Relaxed surfaces of Zr4ZnO2 (Cmcm)

Miller indices refer to the conventional cell with roughly a = 3.5 Å, b = 11.1 Å, c = 11.3 Å. A slab's termination, or an adsorbate's site, needn't be the most stable one. Unless it was free, the lattice is the bulk crystal's, which may come from another functional.

A (130) slab (20 O, 10 Zn and 40 Zr atoms), relaxed in r2SCAN:
70
Lattice="7.599 0 0 0 11.2582 0 0 0 26.8542" pbc="T T F"
Zn 7.053 8.444 7.274
Zr 2.122 8.444 7.803
Zr 4.894 6.886 7.974
Zr 4.894 10.001 7.974
O 2.609 6.355 8.11
O 2.609 10.532 8.11
Zr 0.358 5.636 8.53
Zr 0.358 11.251 8.53
O 5.82 0.71 8.552
O 5.82 4.919 8.552
Zn 1.287 2.815 8.825
Zr 3.551 1.185 8.997
Zr 3.551 4.445 8.997
Zr 6.185 2.815 9.124
Zr 7.371 8.444 10.06
Zn 4.674 8.444 10.154
Zr 2.493 6.81 10.401
Zr 2.493 10.077 10.401
O 0.221 6.345 10.6
O 0.221 10.542 10.6
Zr 5.622 0.031 10.879
Zr 5.622 5.598 10.879
O 3.398 0.72 11.23
O 3.398 4.909 11.23
Zr 1.131 1.276 11.375
Zr 1.131 4.353 11.375
Zr 3.87 2.815 11.616
Zn 6.517 2.815 11.816
Zn 2.334 8.444 12.596
Zr 0.111 6.804 12.818
Zr 5.029 8.444 12.774
Zr 0.111 10.083 12.818
O 5.444 6.328 13.149
O 5.444 10.559 13.149
Zr 3.254 0 13.427
Zr 3.254 5.629 13.427
O 1.064 0.699 13.705
O 1.064 4.93 13.705
Zr 6.397 1.175 14.036
Zr 6.397 4.454 14.036
Zr 1.48 2.815 14.08
Zn 4.174 2.815 14.258
Zn 7.59 8.444 15.038
Zr 2.638 8.444 15.238
Zr 5.377 6.905 15.479
Zr 5.377 9.982 15.479
O 3.11 6.349 15.624
O 3.11 10.538 15.624
Zr 0.886 5.66 15.975
Zr 0.886 11.228 15.975
O 6.287 0.716 16.255
O 6.287 4.913 16.255
Zr 4.015 1.181 16.454
Zr 4.015 4.448 16.454
Zn 1.834 2.815 16.701
Zr 6.736 2.815 16.795
Zr 0.323 8.444 17.73
Zr 2.957 6.814 17.858
Zr 2.957 10.074 17.858
Zn 5.221 8.444 18.029
Zr 6.15 0.007 18.324
Zr 6.15 5.622 18.324
O 0.688 6.339 18.302
O 0.688 10.548 18.302
O 3.899 0.726 18.744
O 3.899 4.903 18.744
Zr 1.614 1.257 18.88
Zr 1.614 4.372 18.88
Zr 4.386 2.815 19.051
Zn 7.054 2.815 19.58

A (011) slab (12 O, 6 Zn and 24 Zr atoms), relaxed in r2SCAN:
42
Lattice="3.4787 0 0 0 15.7737 0 0 0 25.8321" pbc="T T F"
Zr 1.739 10.296 7.548
Zn 1.739 2.791 7.706
O 0 14.986 7.742
Zr 0 12.914 7.766
Zr 0 5.005 7.942
O 1.739 6.365 8.458
Zr 1.739 15.535 8.858
Zr 0 7.716 9.148
O 1.739 9.266 9.454
Zr 0 2.591 9.948
Zn 1.739 12.73 9.887
Zr 0 10.615 10.213
O 0 0.28 10.348
Zr 1.739 5.219 10.442
O 1.739 3.254 11.416
Zr 0 14.135 11.466
Zr 1.739 8.775 11.75
Zr 1.739 1.008 11.772
Zn 0 6.645 11.94
O 0 10.158 12.443
Zr 0 3.721 12.916
Zr 1.739 11.608 12.916
O 0 13.058 13.389
Zn 0 0.797 13.892
Zr 1.739 6.434 14.06
Zr 1.739 14.44 14.082
O 1.739 4.188 14.416
Zr 0 9.08 14.366
Zr 1.739 2.223 15.39
O 0 7.161 15.484
Zr 0 12.6 15.619
Zr 0 4.851 15.884
Zn 1.739 10.486 15.946
O 1.739 13.949 16.378
Zr 0 15.499 16.684
Zr 1.739 7.681 16.974
O 1.739 1.077 17.374
Zr 0 2.437 17.89
Zn 1.739 4.651 18.126
O 0 8.229 18.09
Zr 0 10.301 18.066
Zr 1.739 12.919 18.284

A (112) slab (16 O, 8 Zn and 32 Zr atoms), relaxed in r2SCAN:
56
Lattice="5.7915 0 0 2.0895 13.0685 0 0 0 26.4382" pbc="T T F"
Zn 1.143 2.345 7.699
Zr 2.945 4.354 7.839
O 5.955 12.848 7.906
O 1.661 5.911 8.38
Zr 4.495 1.629 8.631
Zr 4.069 12.827 8.741
Zr 5.747 4.757 9.104
Zr 1.32 7.871 9.138
Zr 6.805 11.352 9.065
Zr 3.806 9.842 9.197
O 3.899 3.528 9.687
Zn 4.526 7.316 9.695
Zr 2.004 2.474 10.352
Zr 2.711 5.412 10.401
O 1.873 9.662 10.399
O 4.948 11.349 10.369
Zn 0.09 0.526 10.682
O 0.779 4.374 11.121
Zr 5.506 13.061 11.601
Zr 3.057 11.145 11.684
Zr 4.733 3.148 11.772
Zr 5.803 9.672 11.79
Zr 5.957 6.379 11.943
Zr 2.789 8.175 11.889
O 2.902 1.935 12.48
Zn 3.546 5.756 12.944
Zr 1.665 3.74 13.139
O 6.619 8.054 13.198
O 3.919 9.658 13.24
Zr 0.992 0.903 13.299
Zn 6.992 11.956 13.494
O 5.547 2.709 13.958
Zr 1.958 9.537 14.549
Zr 4.581 11.334 14.495
Zr 4.735 8.04 14.648
Zr 3.715 1.496 14.666
Zr 5.033 4.651 14.837
Zr 1.689 6.567 14.754
O 1.878 0.269 15.317
Zn 2.567 4.117 15.756
O 2.873 8.05 16.039
Zr 2.036 12.3 16.038
Zr 0.654 2.17 16.086
O 5.591 6.363 16.069
Zn 6.013 10.396 16.743
O 4.549 1.116 16.751
Zr 6.733 7.87 17.241
Zr 3.427 9.841 17.3
Zr 4.791 12.955 17.334
Zr 3.734 6.36 17.373
Zr 6.469 4.886 17.697
Zr 3.953 3.015 17.807
O 3.086 11.802 18.058
O 4.583 4.864 18.532
Zr 5.503 0.289 18.6
Zn 1.514 2.298 18.739

A (001) slab (8 O, 4 Zn and 16 Zr atoms), relaxed in r2SCAN:
28
Lattice="3.4787 0 0 0 11.0482 0 0 0 26.2582" pbc="T T F"
Zr 0 11.01 7.791
O 1.739 9.577 8.128
O 0 3.789 8.322
Zr 1.739 2.681 8.514
Zr 0 8.288 8.763
Zr 0 4.698 10.248
Zn 0 1.322 10.323
Zn 1.739 6.789 10.319
Zr 1.739 10.276 10.34
Zr 1.739 2.665 11.94
Zr 0 8.195 11.936
O 0 4.147 12.389
O 1.739 9.67 12.454
Zr 0 0.004 13.128
Zr 1.739 5.52 13.13
O 0 6.902 13.804
O 1.739 1.377 13.869
Zr 0 2.859 14.319
Zr 1.739 8.377 14.322
Zn 1.739 4.202 15.935
Zr 0 6.296 15.919
Zn 0 9.783 15.939
Zr 1.739 0.826 16.01
Zr 1.739 8.285 17.495
Zr 0 2.843 17.745
O 1.739 1.735 17.936
O 0 6.995 18.131
Zr 1.739 5.562 18.467

A (131) slab (20 O, 10 Zn and 40 Zr atoms), relaxed in r2SCAN with the first 22 atoms held:
70
Lattice="7.599 0 0 2.3888 11.5387 0 0 0 26.8741" pbc="T T F"
Zr 3.442 2.033 11.289
Zn 6.131 2.001 11.432
O 3.013 4.187 11.358
Zr 8.348 3.649 11.497
Zr 2.073 9.392 11.616
O 7.407 9.818 11.972
Zr 5.21 10.43 12.435
O 3.013 11.042 12.898
Zr 8.348 11.469 13.253
Zr 7.283 5.672 13.373
Zn 1.901 7.32 13.437
O 5.018 5.135 13.512
Zr 4.589 7.288 13.58
Zr 2.821 4.384 13.668
Zr 1.054 1.479 13.757
O 8.224 3.633 13.825
Zn 3.742 1.447 13.9
Zr 5.959 3.095 13.964
Zr 7.283 8.837 14.084
O 5.018 9.264 14.439
Zr 2.821 9.876 14.902
O 8.224 10.488 15.365
Zr 7.227 0.009 7.851
O 5.302 0.802 7.968
Zn 6.65 8.49 8.3
Zr 3.2 1.033 8.372
Zr 4.484 6.795 8.528
Zn 0.847 2.629 8.622
O 2.21 6.223 8.563
Zr 1.728 8.323 8.722
O 5.39 4.82 8.754
Zr 5.749 2.686 8.907
Zr 7.561 5.475 8.908
Zr 3.096 4.195 9.082
Zr 4.461 9.918 9.225
O 2.201 10.288 9.574
Zr 7.578 11.033 9.947
O 2.952 0.08 10.432
Zr 0.724 0.553 10.714
Zr 2.094 6.231 10.92
Zn 4.285 7.88 10.994
Zr 6.987 7.882 11.038
O 7.412 5.725 11.088
Zr 5.203 4.943 11.171
Zr 5.947 10.926 15.651
Zr 4.93 5.181 15.888
Zn 7.135 6.799 15.894
O 2.656 4.61 15.973
Zr 2.211 6.752 16.014
O 5.835 3.053 16.232
Zr 8.033 3.841 16.157
Zn 1.369 0.883 16.324
Zr 6.257 0.885 16.3
Zr 3.556 2.573 16.36
Zr 4.935 8.265 16.633
O 2.629 8.681 16.972
Zr 7.998 9.292 17.399
O 5.91 10.041 17.808
Zr 3.662 10.386 18.106
Zr 2.497 4.608 18.255
Zr 5.707 3.292 18.393
Zr 7.46 6.154 18.439
Zr 3.979 0.46 18.54
O 7.838 3.973 18.576
Zn 4.772 6.049 18.616
O 3.466 2.558 18.709
Zr 1.219 1.993 18.766
Zn 6.683 0.293 19.015
Zr 2.55 7.634 18.965
O 8.129 7.99 19.096

A (012) slab (20 O, 10 Zn and 40 Zr atoms), relaxed in r2SCAN:
70
Lattice="3.4787 0 0 0 24.7992 0 0 0 27.5503" pbc="T T F"
O 0 3.575 7.739
Zn 1.739 24.703 8.202
Zr 1.739 4.429 8.402
Zr 0 12.783 8.535
Zr 0 16.702 8.613
O 1.739 18.178 8.622
O 1.739 21.096 8.674
Zr 1.739 10.229 8.908
Zr 0 1.863 9.039
Zr 0 7.334 8.958
Zr 0 19.659 9.026
Zr 0 22.713 8.961
Zn 1.739 14.693 9.311
O 1.739 8.249 10.093
O 0 11.318 10.067
Zn 0 4.93 10.648
Zr 1.739 17.685 10.906
Zr 1.739 21.506 10.999
O 0 1.386 11.198
Zr 0 9.327 11.157
O 0 23.073 11.178
Zr 1.739 24.629 11.202
Zr 1.739 12.202 11.294
Zr 1.739 2.933 11.419
Zr 0 15.093 11.403
Zr 1.739 6.737 11.693
Zn 0 19.529 11.883
O 1.739 16.205 12.53
O 0 13.098 12.552
Zn 1.739 9.777 13.282
Zr 0 22.634 13.366
Zr 0 1.673 13.475
Zr 1.739 14.212 13.615
O 1.739 3.198 13.693
Zr 0 4.733 13.775
Zr 0 17.133 13.775
O 1.739 6.268 13.857
Zr 1.739 20.054 13.936
Zr 0 7.794 14.075
Zr 0 11.632 14.184
Zn 1.739 24.489 14.269
O 1.739 18.061 15.02
O 0 21.168 14.998
Zn 0 14.737 15.667
Zr 1.739 2.73 15.857
Zr 1.739 6.534 16.132
Zr 0 19.173 16.147
Zr 1.739 9.637 16.349
Zr 1.739 22.064 16.257
Zr 0 0.139 16.393
O 0 8.081 16.353
O 0 11.193 16.373
Zr 1.739 12.76 16.552
Zr 1.739 16.581 16.644
Zn 0 4.537 16.903
O 1.739 1.218 17.458
O 0 22.948 17.483
Zn 1.739 19.573 18.239
Zr 0 7.604 18.511
Zr 0 14.606 18.525
Zr 0 2.132 18.592
Zr 0 11.553 18.589
Zr 1.739 24.037 18.643
O 1.739 13.17 18.876
O 1.739 16.088 18.928
Zr 0 17.564 18.937
Zr 0 21.482 19.015
Zr 1.739 5.037 19.149
Zn 1.739 9.563 19.348
O 0 5.891 19.811

A (010) slab (8 O, 4 Zn and 16 Zr atoms), relaxed in r2SCAN:
28
Lattice="3.4787 0 0 0 11.2582 0 0 0 25.8695" pbc="T T F"
Zr 0 0.95 7.75
Zr 0 4.679 7.75
Zn 1.739 2.815 8.754
O 0 6.351 8.9
O 0 10.536 8.9
Zr 0 8.444 9.341
Zr 1.739 5.643 10.191
Zr 1.739 11.244 10.191
Zr 0 2.815 10.889
Zn 1.739 8.444 11.37
O 0 0.697 11.582
O 0 4.932 11.582
Zr 0 6.844 12.831
Zr 0 10.043 12.831
Zr 1.739 1.215 13.039
Zr 1.739 4.414 13.039
O 1.739 6.326 14.287
O 1.739 10.561 14.287
Zn 0 2.815 14.499
Zr 1.739 8.444 14.98
Zr 0 0.014 15.679
Zr 0 5.615 15.679
Zr 1.739 2.815 16.529
O 1.739 0.722 16.969
O 1.739 4.907 16.969
Zn 0 8.444 17.115
Zr 1.739 6.579 18.12
Zr 1.739 10.308 18.12

A (110) slab (16 O, 8 Zn and 32 Zr atoms), relaxed in r2SCAN:
56
Lattice="5.7915 0 0 0 11.2582 0 0 0 27.7987" pbc="T T F"
Zr 0.363 8.444 7.739
O 0.691 6.334 7.896
O 0.691 10.553 7.896
Zr 1.945 0.987 8.172
Zr 1.945 4.643 8.172
Zn 3.507 8.444 8.326
Zn 0.052 2.815 8.995
Zr 4.763 5.687 9.066
Zr 4.763 11.2 9.066
Zr 1.76 6.88 9.889
Zr 1.76 10.007 9.889
O 2.899 0.719 10.186
O 2.899 4.91 10.186
Zr 3.492 2.815 10.308
Zr 4.916 8.444 10.766
O 5.558 6.344 11.035
O 5.558 10.544 11.035
Zr 0.957 1.255 11.33
Zr 0.957 4.374 11.33
Zn 2.505 8.444 11.989
Zr 3.694 0.018 12.228
Zr 3.694 5.611 12.228
Zn 4.874 2.815 12.619
Zr 0.618 6.811 13.111
Zr 0.618 10.076 13.111
O 1.862 0.693 13.462
O 1.862 4.936 13.462
Zr 2.384 2.815 13.616
Zr 3.975 8.444 14.183
O 4.497 6.322 14.337
O 4.497 10.565 14.337
Zr 5.741 1.182 14.688
Zr 5.741 4.447 14.688
Zn 1.485 8.444 15.18
Zr 2.665 5.647 15.571
Zr 2.665 11.24 15.571
Zn 3.854 2.815 15.809
Zr 5.402 6.885 16.469
Zr 5.402 10.003 16.469
O 0.801 0.715 16.764
O 0.801 4.915 16.764
Zr 1.444 2.815 17.032
Zr 2.868 8.444 17.491
O 3.461 6.348 17.613
O 3.461 10.539 17.613
Zr 4.599 1.251 17.91
Zr 4.599 4.378 17.91
Zr 1.596 0.058 18.732
Zr 1.596 5.571 18.732
Zn 0.516 8.444 18.804
Zn 2.852 2.815 19.473
Zr 4.414 6.616 19.627
Zr 4.414 10.272 19.627
O 5.668 0.705 19.902
O 5.668 4.924 19.902
Zr 0.204 2.815 20.06
